Relaxed structures from a DFT study of interstitial H near the interface of monoclinic HfO2(001) on amorphous SiO2

They can include metastable forms and reference structures, such as a clean host or a free molecule. Learned potentials proposed many of the starting structures, and made any amorphous part.

A periodic cell (HHf50O178Si39, net moment 1 μB), relaxed in r2SCAN:
268
Lattice="11.4649 0 0 0.1224 11.5557 0 0 0 26.6217" pbc="T T T"
O 10.496 1.837 0.106
O 0.518 4.084 0.058
O 2.89 8.645 0.1
O 7.944 8.83 0.095
O 3.453 11.328 0.075
O 1.175 6.734 0.216
O 6.184 4.164 0.284
O 2.791 2.305 0.503
O 9.648 5.325 0.505
O 0.599 9.321 0.521
O 7.467 0.261 0.615
Hf 5.694 11.413 0.668
O 5.461 7.015 0.774
Hf 3.549 6.788 0.98
Hf 10.005 9.028 0.976
Hf 0.79 2.247 1.219
Hf 7.781 4.507 1.234
Hf 9.136 0.796 1.401
Hf 4.75 3.203 1.365
Hf 2.424 10.116 1.546
Hf 0.139 5.592 1.582
O 3.629 4.897 1.743
Hf 6.837 8.001 1.671
O 1.202 0.327 1.765
O 8.333 2.704 1.804
O 5.872 9.745 1.878
O 10.645 7.369 2
O 5.496 1.465 2.345
O 10.151 10.706 2.401
O 0.933 3.79 2.539
O 7.768 6.185 2.456
O 3.313 8.379 2.572
O 10.834 1.766 2.741
O 8.63 8.691 2.721
O 6.316 4.044 2.807
O 1.71 6.295 2.8
O 3.879 10.992 2.764
O 3.579 2.878 3.227
O 10.34 5.134 3.228
O 8.161 0.58 3.281
O 1.271 9.762 3.275
O 5.921 7.615 3.499
Hf 0.239 0.028 3.655
Hf 7.171 2.323 3.675
Hf 2.65 4.64 3.686
Hf 9.517 6.996 3.713
Hf 4.865 9.381 3.739
Hf 4 1.078 4.018
Hf 1.797 7.954 4.122
Hf 8.702 10.327 4.098
Hf 10.887 3.375 4.153
Hf 6.349 5.715 4.161
O 1.961 0.83 4.389
O 4.347 5.442 4.447
O 6.686 10.064 4.45
O 8.882 3.054 4.508
O 11.251 7.58 4.564
O 5.896 1.348 5.022
O 10.581 10.582 5.048
O 1.339 3.667 5.087
O 8.249 5.961 5.108
O 3.676 8.282 5.151
O 11.178 1.501 5.344
O 4.401 10.757 5.336
O 6.63 3.819 5.361
O 2.088 6.113 5.395
O 8.982 8.425 5.379
O 3.627 2.059 5.903
O 1.395 8.99 5.919
O 8.316 11.338 5.928
O 10.527 4.422 5.953
O 5.987 6.629 6.044
Hf 1.624 1.773 6.277
Hf 8.508 4.082 6.341
Hf 10.884 8.66 6.345
Hf 6.315 10.999 6.282
Hf 3.956 6.407 6.354
Hf 9.931 0.459 6.724
Hf 5.357 2.791 6.695
Hf 3.137 9.689 6.73
Hf 0.799 5.112 6.768
Hf 7.724 7.39 6.784
O 2.138 11.462 7.002
O 9.022 2.277 7.15
O 4.377 4.566 7.079
O 6.766 9.182 7.105
O 11.358 6.91 7.249
O 6.26 1.086 7.642
O 10.916 10.311 7.647
O 1.677 3.403 7.684
O 8.615 5.699 7.754
O 4.037 7.999 7.757
O 4.819 10.557 7.917
O 0.141 1.326 7.963
O 7.05 3.667 7.954
O 2.473 5.973 8.012
O 9.382 8.233 8.066
O 4.341 2.494 8.525
O 2.038 9.342 8.51
O 8.869 0.121 8.556
O 11.194 4.773 8.617
O 6.703 7.113 8.66
Hf 7.944 1.924 8.942
Hf 3.375 4.272 8.931
Hf 5.699 8.861 8.946
Hf 1.122 11.147 8.863
Hf 10.27 6.565 9.092
Hf 4.799 0.644 9.234
Hf 0.201 2.96 9.347
Hf 7.17 5.269 9.389
Hf 2.537 7.584 9.438
Hf 9.403 9.866 9.38
O 2.764 0.339 9.565
O 5.124 5.026 9.765
O 7.416 9.574 9.78
O 9.697 2.481 9.86
O 0.554 7.158 9.981
O 6.651 0.83 10.239
O 11.27 10.235 10.214
O 2.084 3.235 10.254
O 9.014 5.471 10.394
O 4.442 7.81 10.375
O 7.289 3.466 10.473
O 5.138 10.28 10.535
O 0.532 1.093 10.583
O 2.854 5.656 10.594
O 9.763 8.015 10.813
O 4.42 1.636 11.018
O 2.124 8.854 11.102
O 11.288 3.882 11.239
O 9.012 10.961 11.207
Hf 2.486 1.298 11.387
O 6.761 6.215 11.484
Hf 9.177 3.626 11.568
Hf 4.77 5.963 11.563
Hf 10.606 0.188 11.746
Hf 7.062 10.499 11.655
Hf 6.263 2.248 11.778
Hf 0.202 8.282 11.754
Hf 3.838 9.521 11.915
Hf 1.564 4.619 11.97
O 2.842 11.169 12.274
O 5.085 3.946 12.374
Hf 8.436 7.058 12.403
O 7.558 8.82 12.454
O 1.514 6.843 12.56
O 11.366 10.132 12.711
O 2.586 2.916 12.792
O 7.259 0.672 12.934
O 9.685 1.719 12.91
O 9.413 5.018 13.043
O 4.023 7.711 12.972
O 7.62 3.144 13.137
O 5.357 10.611 13.101
O 3.355 5.336 13.209
O 10.554 7.165 13.262
O 0.525 0.677 13.423
O 4.887 1.761 13.523
Si 4.048 3.271 13.464
O 0.517 4.777 13.636
Si 2.784 6.818 13.571
Si 8.246 1.753 13.699
Si 10.644 5.611 13.932
H 0.467 1.443 14.008
O 1.615 9.384 14.14
Si 4.96 0.228 14.196
Si 0.559 10.711 14.254
O 7.996 6.84 14.35
O 3.671 11.546 14.896
O 3.925 3.574 15.01
O 10.569 10.426 14.976
O 2.437 7.146 15.116
O 8.138 1.682 15.322
O 6.014 0.264 15.411
O 10.488 5.394 15.537
Si 1.833 8.586 15.563
O 1.266 11.397 15.653
Si 8.112 7.284 15.881
O 9.173 8.499 16.027
Si 2.768 11.091 16.143
Si 10.466 9.405 16.224
Si 6.813 1.376 16.263
O 0.384 8.522 16.252
O 6.669 7.74 16.419
O 2.876 9.483 16.409
O 5.916 2.72 16.51
Si 4.517 3.561 16.498
O 4.663 5.119 16.877
O 8.601 6.175 16.993
Si 10.089 5.559 17.101
O 3.368 2.91 17.426
O 3.122 0.281 17.478
O 4.441 7.681 17.638
O 10.345 10.232 17.586
O 7.153 0.724 17.699
O 11.21 6.528 17.774
Si 5.961 8.263 17.757
O 6.243 9.848 17.814
Si 4.001 6.147 17.943
O 2.391 6.036 17.988
O 10.073 4.288 18.149
Si 2.921 1.646 18.317
O 1.37 1.731 18.741
Si 6.978 11.005 18.681
Si 1.002 6.318 18.774
Si 10.027 10.514 19.129
O 6.508 7.662 19.174
O 4.688 5.727 19.35
O 8.414 10.587 19.322
O 10.659 0.324 19.528
O 3.905 1.622 19.582
Si 10.67 4.234 19.691
O 0.609 5.053 19.705
O 1.212 7.642 19.654
Si 0.316 1.404 19.935
O 5.913 11.317 19.854
O 10.668 9.337 20.043
Si 5.97 6.42 20.056
O 10.954 2.748 20.218
O 7.197 5.4 20.26
Si 0.666 8.85 20.547
O 1.777 10.043 20.468
Si 4.767 0.741 20.619
O 9.666 4.881 20.784
O 1.169 0.918 21.239
O 5.745 1.735 21.419
Si 8.215 5.002 21.455
O 5.415 6.842 21.527
O 3.785 11.491 21.522
Si 2.19 11.157 21.59
O 5.157 4.203 22.001
O 7.685 3.572 22.07
O 0.542 8.402 22.1
Si 6.184 2.987 22.316
Si 4.998 5.705 22.601
O 8.221 6.179 22.599
O 1.744 10.537 23.039
O 3.513 5.845 23.153
Si 0.754 9.284 23.436
O 6.035 2.429 23.84
O 5.99 5.822 23.874
Si 7.387 6.599 23.945
O 10.792 9.796 23.971
O 7.114 8.164 24.227
O 10.133 0.69 24.324
O 11.194 2.994 24.42
O 1.73 4.603 24.386
O 8.29 10.402 24.49
O 3.523 1.433 24.575
Si 3.219 5.155 24.596
O 1.346 8.362 24.616
O 10.756 5.533 24.747
Si 9.815 10.756 24.804
Si 4.814 2.416 24.878
O 4.177 3.888 24.945
Si 0.329 4.351 25.067
Si 11.084 1.612 25.203
O 8.185 6.03 25.238
Si 7.277 9.402 25.278
O 1.126 1.083 25.658
O 3.439 6.199 25.749
O 5.951 10.196 25.706
Si 9.707 6.237 25.751
Si 2.759 1.099 25.968
O 10.155 7.746 25.997
Si 1.388 8.214 26.213
O 5.236 1.825 26.348
O 9.979 10.769 26.423

A periodic cell (HHf50O178Si39, charge -1), relaxed in r2SCAN:
268
Lattice="11.4649 0 0 0.1224 11.5557 0 0 0 26.6217" pbc="T T T"
O 0.525 4.093 0.045
O 10.485 1.845 0.096
O 2.866 8.66 0.081
O 7.924 8.853 0.115
O 3.441 11.334 0.081
O 1.163 6.741 0.198
O 6.134 4.184 0.298
O 2.762 2.308 0.501
O 9.628 5.302 0.529
O 0.57 9.316 0.506
O 7.438 0.262 0.617
O 5.447 7.029 0.743
Hf 5.66 11.419 0.696
Hf 3.538 6.796 0.943
Hf 9.979 9.025 0.981
Hf 0.766 2.241 1.222
Hf 7.741 4.502 1.244
Hf 9.109 0.797 1.402
Hf 4.71 3.208 1.386
Hf 2.389 10.108 1.549
Hf 0.118 5.593 1.586
O 3.592 4.915 1.738
Hf 6.807 7.999 1.686
O 1.174 0.322 1.766
O 8.293 2.696 1.798
O 5.838 9.738 1.882
O 10.615 7.363 1.999
O 5.453 1.453 2.347
O 10.114 10.695 2.393
O 0.895 3.781 2.537
O 7.731 6.173 2.464
O 3.272 8.359 2.556
O 10.796 1.753 2.734
O 8.6 8.675 2.725
O 6.277 4.026 2.819
O 1.655 6.28 2.823
O 3.843 10.975 2.765
O 3.526 2.866 3.217
O 10.311 5.125 3.227
O 8.129 0.567 3.281
O 1.232 9.746 3.269
O 5.868 7.588 3.493
Hf 0.193 0.012 3.66
Hf 7.13 2.304 3.691
Hf 2.599 4.629 3.704
Hf 9.477 6.978 3.721
Hf 4.814 9.36 3.75
Hf 3.953 1.065 4.024
Hf 1.753 7.94 4.137
Hf 8.65 10.309 4.106
Hf 10.841 3.362 4.16
Hf 6.301 5.695 4.183
O 1.917 0.797 4.395
O 6.634 10.041 4.443
O 8.837 3.048 4.499
O 4.303 5.396 4.468
O 11.209 7.561 4.566
O 5.845 1.325 5.014
O 10.533 10.561 5.047
O 1.292 3.646 5.092
O 8.207 5.936 5.119
O 3.628 8.26 5.153
O 11.132 1.477 5.336
O 4.35 10.735 5.339
O 6.589 3.791 5.386
O 2.047 6.087 5.417
O 8.933 8.393 5.378
O 3.572 2.053 5.885
O 1.341 8.972 5.924
O 8.26 11.297 5.928
O 10.478 4.39 5.955
O 5.938 6.591 6.052
Hf 1.571 1.739 6.292
Hf 6.256 10.957 6.299
Hf 8.462 4.056 6.365
Hf 3.906 6.358 6.388
Hf 10.829 8.618 6.361
Hf 9.884 0.419 6.726
Hf 5.296 2.752 6.711
Hf 0.752 5.067 6.8
Hf 7.683 7.342 6.808
Hf 3.082 9.658 6.755
O 2.107 11.445 7.029
O 8.949 2.236 7.122
O 4.346 4.537 7.131
O 6.683 9.114 7.079
O 11.303 6.864 7.245
O 6.184 1.049 7.624
O 1.626 3.35 7.699
O 10.86 10.271 7.656
O 8.561 5.646 7.781
O 3.98 7.955 7.759
O 0.076 1.287 7.948
O 4.759 10.516 7.92
O 6.995 3.621 8.008
O 9.332 8.196 8.045
O 2.427 5.911 8.053
O 8.81 0.083 8.528
O 4.24 2.428 8.501
O 1.987 9.301 8.524
O 11.122 4.703 8.607
O 6.644 7.025 8.684
Hf 7.884 1.879 8.924
Hf 5.632 8.795 8.937
Hf 1.06 11.121 8.896
Hf 3.306 4.206 8.986
Hf 10.205 6.511 9.099
Hf 4.684 0.609 9.274
Hf 0.135 2.897 9.38
Hf 9.364 9.835 9.384
Hf 7.087 5.196 9.478
Hf 2.471 7.555 9.487
O 2.677 0.262 9.638
O 7.377 9.522 9.686
O 9.617 2.417 9.868
O 5.071 4.868 9.862
O 0.513 7.065 9.951
O 6.564 0.873 10.192
O 11.236 10.146 10.236
O 1.993 3.182 10.289
O 8.949 5.415 10.439
O 4.415 7.735 10.383
O 5.112 10.221 10.502
O 0.431 0.99 10.56
O 7.339 3.312 10.582
O 2.813 5.6 10.665
O 9.69 7.932 10.73
O 4.271 1.661 11.011
O 2.081 8.781 11.148
O 11.219 3.903 11.222
O 8.919 10.987 11.192
Hf 2.307 1.195 11.527
O 6.681 6.085 11.519
Hf 9.199 3.523 11.637
Hf 6.994 10.363 11.586
Hf 4.683 5.87 11.668
Hf 6.073 2.158 11.826
Hf 0.112 8.214 11.75
Hf 3.883 9.416 11.941
Hf 10.738 11.512 11.882
Hf 1.51 4.573 12.039
O 7.547 8.685 12.348
O 3.083 11.129 12.287
Hf 8.411 6.964 12.353
O 5.012 3.875 12.538
O 1.433 6.842 12.664
O 6.555 0.448 12.767
O 9.895 1.826 12.829
O 2.507 2.892 12.821
O 11.01 9.8 12.753
O 4.014 7.58 12.967
O 0.776 0.599 13.114
O 7.684 2.684 13.053
O 9.247 4.854 13.132
O 10.457 6.968 13.141
O 5.394 10.146 13.18
O 3.232 5.309 13.321
O 4.704 1.629 13.575
Si 3.952 3.108 13.563
Si 2.723 6.82 13.632
O 0.403 4.684 13.655
H 8.607 0.135 13.898
Si 8.613 1.603 13.887
Si 10.521 5.492 13.938
Si 5.339 0.057 14.039
O 1.746 9.794 14.237
O 8.11 6.913 14.366
Si 1.01 11.277 14.452
O 3.799 3.479 15.093
O 2.417 7.395 15.12
O 10.997 11.041 15.123
O 4.258 11.152 15.08
O 6.413 0.402 15.252
O 8.392 2.001 15.484
O 10.362 5.312 15.546
O 9.164 9.072 15.476
O 1.768 0.447 15.615
Si 1.801 8.834 15.563
Si 8.324 7.688 15.742
Si 10.504 9.776 16.02
O 0.271 8.705 16.063
Si 6.992 1.533 16.229
Si 3.178 11.2 16.224
O 6 2.825 16.416
O 6.884 7.965 16.404
Si 4.592 3.628 16.474
O 2.7 9.673 16.624
O 4.754 5.225 16.688
O 9.095 6.921 16.985
Si 10.274 5.825 17.07
O 0.219 6.492 17.503
O 10.23 10.315 17.505
O 3.554 0.414 17.555
O 3.572 3.073 17.594
O 4.651 7.757 17.611
O 7.184 0.889 17.715
Si 6.15 8.388 17.757
O 6.337 9.98 17.849
Si 4.257 6.203 17.878
O 2.687 6.07 18.161
O 10.023 4.703 18.257
Si 3.133 1.742 18.378
O 1.546 1.71 18.674
Si 1.231 6.393 18.747
Si 7.033 11.171 18.694
Si 10.063 10.637 19.062
O 5.08 5.685 19.174
O 6.702 7.764 19.174
O 10.767 0.421 19.409
O 8.471 10.777 19.36
O 1.281 7.773 19.569
O 3.97 1.777 19.748
Si 10.749 4.411 19.708
O 0.688 5.225 19.729
Si 0.428 1.492 19.827
O 5.949 11.423 19.868
O 11.08 2.867 20
Si 6.193 6.481 20.018
O 10.728 9.451 19.954
O 7.44 5.517 20.323
Si 0.715 8.955 20.483
O 1.829 10.145 20.45
Si 4.828 0.812 20.704
O 9.836 4.878 20.968
O 1.207 1.021 21.193
O 5.464 6.841 21.438
O 5.857 1.723 21.545
Si 8.358 5.05 21.567
Si 2.21 11.254 21.585
O 3.818 11.552 21.573
O 5.223 4.213 21.951
O 0.56 8.489 22.035
O 7.754 3.635 22.15
Si 6.254 3.033 22.375
Si 5.031 5.72 22.525
O 8.316 6.222 22.712
O 1.712 10.622 23.019
O 3.541 5.847 23.078
Si 0.742 9.341 23.398
O 5.997 5.844 23.82
O 6.061 2.532 23.914
O 10.766 9.819 23.937
Si 7.384 6.62 23.997
O 10.117 0.707 24.323
O 1.689 4.724 24.346
O 7.093 8.179 24.265
O 11.246 2.988 24.407
Si 3.207 5.207 24.541
O 8.269 10.417 24.496
O 3.527 1.451 24.579
O 1.323 8.41 24.586
O 10.68 5.496 24.754
Si 9.798 10.769 24.797
Si 4.798 2.46 24.901
O 4.115 3.914 24.922
Si 0.322 4.37 25.059
Si 11.087 1.615 25.198
O 8.118 6.03 25.323
Si 7.257 9.429 25.303
O 1.119 1.06 25.651
O 3.444 6.259 25.686
O 5.926 10.217 25.716
Si 9.666 6.218 25.781
Si 2.751 1.103 25.967
O 10.12 7.728 25.998
Si 1.367 8.225 26.187
O 5.204 1.852 26.367
O 9.966 10.77 26.414

A periodic cell (HHf50O178Si39, charge +1), relaxed in r2SCAN:
268
Lattice="11.4649 0 0 0.1224 11.5557 0 0 0 26.6217" pbc="T T T"
O 0.528 4.082 0.042
O 10.48 1.843 0.094
O 2.879 8.643 0.082
O 7.934 8.849 0.112
O 3.438 11.319 0.083
O 1.173 6.731 0.199
O 6.131 4.161 0.291
O 2.77 2.294 0.504
O 9.644 5.295 0.538
O 0.585 9.31 0.503
O 7.443 0.26 0.616
O 5.466 7.011 0.744
Hf 5.67 11.408 0.673
Hf 3.554 6.783 0.927
Hf 9.992 9.02 0.967
Hf 0.771 2.237 1.209
Hf 7.743 4.499 1.224
Hf 9.116 0.791 1.389
Hf 4.71 3.193 1.371
Hf 2.4 10.099 1.538
Hf 0.13 5.586 1.573
O 3.599 4.905 1.744
Hf 6.823 7.995 1.671
O 1.181 0.314 1.768
O 8.297 2.696 1.8
O 5.848 9.732 1.884
O 10.63 7.359 2
O 5.466 1.455 2.358
O 10.125 10.696 2.396
O 0.909 3.776 2.535
O 7.746 6.168 2.459
O 3.285 8.357 2.56
O 10.807 1.753 2.734
O 8.612 8.674 2.723
O 6.288 4.032 2.814
O 1.665 6.278 2.825
O 3.851 10.972 2.77
O 3.537 2.859 3.225
O 10.329 5.122 3.237
O 8.135 0.563 3.279
O 1.243 9.74 3.27
O 5.885 7.584 3.492
Hf 0.208 0.006 3.641
Hf 7.139 2.301 3.669
Hf 2.617 4.625 3.684
Hf 9.494 6.973 3.702
Hf 4.831 9.354 3.734
Hf 3.971 1.059 4.013
Hf 10.857 3.358 4.142
Hf 1.768 7.937 4.117
Hf 8.665 10.308 4.086
Hf 6.318 5.694 4.16
O 1.933 0.795 4.401
O 8.852 3.042 4.502
O 4.319 5.4 4.47
O 6.652 10.034 4.454
O 11.224 7.565 4.564
O 5.863 1.317 5.03
O 10.544 10.552 5.044
O 1.306 3.64 5.097
O 8.22 5.93 5.118
O 3.645 8.25 5.155
O 11.145 1.471 5.335
O 4.367 10.727 5.343
O 6.597 3.784 5.379
O 2.058 6.08 5.415
O 8.945 8.389 5.378
O 3.593 2.049 5.9
O 1.362 8.972 5.926
O 8.278 11.305 5.927
O 10.497 4.381 5.965
O 5.958 6.597 6.053
Hf 1.591 1.742 6.269
Hf 8.48 4.058 6.333
Hf 10.849 8.623 6.335
Hf 6.278 10.963 6.284
Hf 3.927 6.367 6.36
Hf 9.901 0.421 6.695
Hf 5.322 2.744 6.695
Hf 3.106 9.661 6.73
Hf 0.773 5.066 6.773
Hf 7.702 7.348 6.781
O 2.126 11.449 7.035
O 8.968 2.24 7.135
O 4.37 4.535 7.127
O 6.716 9.126 7.102
O 11.307 6.852 7.232
O 10.877 10.285 7.644
O 6.216 1.053 7.656
O 1.655 3.357 7.713
O 8.579 5.652 7.777
O 4.003 7.964 7.764
O 4.78 10.527 7.928
O 0.094 1.306 7.952
O 7.014 3.632 7.99
O 2.449 5.925 8.035
O 9.352 8.197 8.045
O 8.828 0.089 8.527
O 4.279 2.43 8.534
O 2.012 9.311 8.519
O 11.153 4.706 8.636
O 6.667 7.033 8.692
Hf 7.905 1.875 8.893
Hf 3.338 4.209 8.936
Hf 5.668 8.808 8.932
Hf 1.079 11.12 8.865
Hf 10.23 6.513 9.061
Hf 4.699 0.596 9.274
Hf 9.379 9.843 9.347
Hf 0.156 2.891 9.361
Hf 7.106 5.2 9.417
Hf 2.497 7.565 9.429
O 2.697 0.262 9.661
O 7.394 9.531 9.731
O 9.64 2.457 9.881
O 5.102 4.896 9.86
O 0.529 7.108 9.905
O 11.261 10.122 10.205
O 6.582 0.832 10.252
O 2.02 3.197 10.306
O 8.954 5.386 10.429
O 4.428 7.725 10.395
O 7.324 3.288 10.532
O 5.128 10.223 10.507
O 0.451 0.999 10.551
O 2.838 5.587 10.616
O 9.69 7.904 10.755
O 4.304 1.616 11.071
O 2.107 8.8 11.132
O 8.964 10.95 11.143
O 11.262 3.912 11.309
Hf 2.311 1.182 11.527
Hf 9.198 3.62 11.588
Hf 4.722 5.911 11.628
O 6.711 6.12 11.552
Hf 7.052 10.46 11.594
Hf 0.122 8.243 11.697
Hf 6.119 2.187 11.789
Hf 10.748 11.522 11.836
Hf 1.602 4.58 11.923
Hf 3.861 9.441 11.901
O 3.008 11.111 12.338
Hf 8.405 7.044 12.355
O 7.511 8.751 12.385
O 4.989 3.84 12.495
O 1.423 6.777 12.544
O 10.998 9.815 12.707
O 9.635 1.652 12.8
O 2.501 2.889 12.845
O 7.196 0.665 12.872
O 7.6 3.068 13.039
O 3.977 7.673 13
O 0.698 0.651 13.148
O 9.37 4.886 13.138
O 5.447 10.489 13.078
O 10.512 7.047 13.198
O 3.245 5.349 13.27
Si 3.972 3.081 13.543
O 4.744 1.572 13.606
Si 8.239 1.698 13.644
Si 2.682 6.847 13.572
O 0.476 4.752 13.798
Si 10.489 5.628 14.017
Si 5.016 0.022 14.242
O 1.586 9.799 14.255
O 8.175 6.909 14.373
H 0.67 4.179 14.55
Si 0.833 11.273 14.46
O 2.23 7.364 15.041
O 10.782 11.035 15.037
O 3.82 3.482 15.059
O 3.92 10.986 15.081
O 8.189 1.67 15.267
O 6.134 0.222 15.375
Si 1.57 8.773 15.527
O 10.43 5.352 15.609
O 8.924 9.16 15.557
O 1.528 0.393 15.709
Si 8.242 7.686 15.773
O 11.479 8.634 15.927
Si 10.331 9.799 16.001
Si 6.875 1.366 16.228
Si 2.897 11.085 16.314
O 5.968 2.715 16.398
O 6.768 7.821 16.391
Si 4.575 3.556 16.48
O 4.754 5.135 16.747
O 2.413 9.562 16.678
O 9.071 6.951 16.991
Si 10.268 5.889 17.147
O 3.508 2.941 17.513
O 10.254 10.364 17.493
O 3.416 0.286 17.573
O 0.195 6.578 17.59
O 4.581 7.688 17.644
O 7.191 0.77 17.693
Si 6.092 8.298 17.77
O 6.328 9.886 17.841
Si 4.223 6.125 17.924
O 2.646 5.964 18.141
O 10.016 4.732 18.283
Si 3.076 1.658 18.383
O 1.499 1.672 18.701
Si 7.03 11.063 18.706
Si 1.243 6.377 18.805
Si 10.071 10.588 19.072
O 5.034 5.627 19.228
O 6.677 7.682 19.165
O 8.469 10.67 19.357
O 10.731 0.378 19.485
O 1.393 7.738 19.636
O 3.988 1.714 19.694
Si 10.734 4.4 19.742
O 0.677 5.203 19.759
Si 0.389 1.466 19.872
O 10.772 9.369 19.884
O 5.942 11.356 19.862
O 11.04 2.846 19.994
Si 6.177 6.419 20.047
O 7.431 5.462 20.337
Si 0.752 8.934 20.49
O 1.825 10.159 20.456
Si 4.836 0.774 20.691
O 9.83 4.867 20.998
O 1.197 1.024 21.227
O 5.87 1.704 21.498
O 5.476 6.811 21.465
Si 8.348 5.015 21.593
Si 2.208 11.255 21.605
O 3.816 11.553 21.577
O 5.232 4.185 21.964
O 0.557 8.492 22.04
O 7.76 3.592 22.166
Si 6.257 2.994 22.368
Si 5.034 5.688 22.548
O 8.299 6.187 22.733
O 1.719 10.614 23.035
O 3.538 5.817 23.08
Si 0.748 9.334 23.408
O 6.049 2.47 23.896
O 5.987 5.813 23.853
Si 7.373 6.591 24.019
O 10.775 9.806 23.954
O 10.114 0.697 24.321
O 1.689 4.702 24.347
O 7.092 8.154 24.273
O 11.236 2.979 24.402
Si 3.207 5.176 24.54
O 8.272 10.401 24.492
O 3.517 1.422 24.577
O 1.334 8.393 24.585
O 10.679 5.489 24.754
Si 9.799 10.761 24.796
Si 4.793 2.425 24.889
O 4.117 3.882 24.923
Si 0.319 4.358 25.053
Si 11.08 1.609 25.194
Si 7.263 9.411 25.295
O 8.113 6.014 25.352
O 1.113 1.062 25.666
O 3.453 6.225 25.689
O 5.931 10.199 25.715
Si 9.67 6.206 25.785
Si 2.747 1.087 25.967
O 10.126 7.717 26.004
Si 1.379 8.213 26.183
O 5.202 1.826 26.362
O 9.966 10.768 26.417
